Relaxed crystal structures

PuOF (P4/nmm), relaxed in r2SCAN:
{"group": "P4/nmm", "origin": 2, "cell": {"a": 3.975, "c": 5.703}, "sites": [["Pu", "2c", 0.25, 0.25, 0.2158], ["O", "2a", 0.75, 0.25, 0], ["F", "2b", 0.75, 0.25, 0.5]]}

AcSF (P4/nmm), relaxed in r2SCAN:
{"group": "P4/nmm", "origin": 2, "cell": {"a": 4.218, "c": 7.1}, "sites": [["Ac", "2c", 0.25, 0.25, 0.2299], ["F", "2a", 0.75, 0.25, 0], ["S", "2c", 0.25, 0.25, 0.6566]]}

SrAuF (P4/nmm), relaxed in r2SCAN:
{"group": "P4/nmm", "origin": 2, "cell": {"a": 3.973, "c": 7.895}, "sites": [["Sr", "2c", 0.25, 0.25, 0.1834], ["F", "2a", 0.75, 0.25, 0], ["Au", "2c", 0.25, 0.25, 0.5876]]}

SnIF (P4/nmm), relaxed in r2SCAN:
{"group": "P4/nmm", "origin": 2, "cell": {"a": 4.133, "c": 9.364}, "sites": [["Sn", "2c", 0.25, 0.25, 0.152], ["F", "2a", 0.75, 0.25, 0], ["I", "2c", 0.25, 0.25, 0.679]]}

LaSeF (P4/nmm), relaxed in HSE06:
{"group": "P4/nmm", "origin": 2, "cell": {"a": 4.138, "c": 7.202}, "sites": [["La", "2c", 0.25, 0.25, 0.2191], ["F", "2a", 0.75, 0.25, 0], ["Se", "2c", 0.25, 0.25, 0.6489]]}
